Relaxed surfaces of HgSbAs (R3m)

Miller indices refer to the conventional cell with roughly a = 3.9 Å, c = 22.9 Å. A slab's termination, or an adsorbate's site, needn't be the most stable one. Unless it was free, the lattice is the bulk crystal's, which may come from another functional.

A (0001) slab (2 As, 2 Hg and 2 Sb atoms), relaxed in r2SCAN+rVV10 with the first 3 atoms held:
6
Lattice="3.8644 0 0 -1.9322 3.3467 0 0 0 24.8739" pbc="T T F"
Hg 1.932 1.116 11.072
Sb 0 2.231 13.802
As 1.932 1.116 15.294
Sb 0 0 6.969
As 0 2.231 8.452
Hg 0 0 17.921
